Relaxed crystal structures

NiO (P63mc), relaxed in r2SCAN:
{"group": "P6_3mc", "cell": {"a": 2.943, "c": 5.75}, "sites": [["Ni", "2b", "1/3", "2/3", 0], ["O", "2b", "1/3", "2/3", 0.3287]]}

FeO (C2/m), relaxed in r2SCAN:
{"group": "C2/m", "cell": {"a": 5.937, "b": 3.47, "c": 4.381, "beta": 100.09}, "sites": [["Fe", "4i", 0.1371, 0, 0.2243], ["O", "4i", 0.1907, 0, 0.7399]]}

SnO (P63mc), relaxed in r2SCAN:
{"group": "P6_3mc", "cell": {"a": 3.298, "c": 9.22}, "sites": [["Sn", "2b", "1/3", "2/3", 0], ["O", "2b", "1/3", "2/3", 0.3883]]}
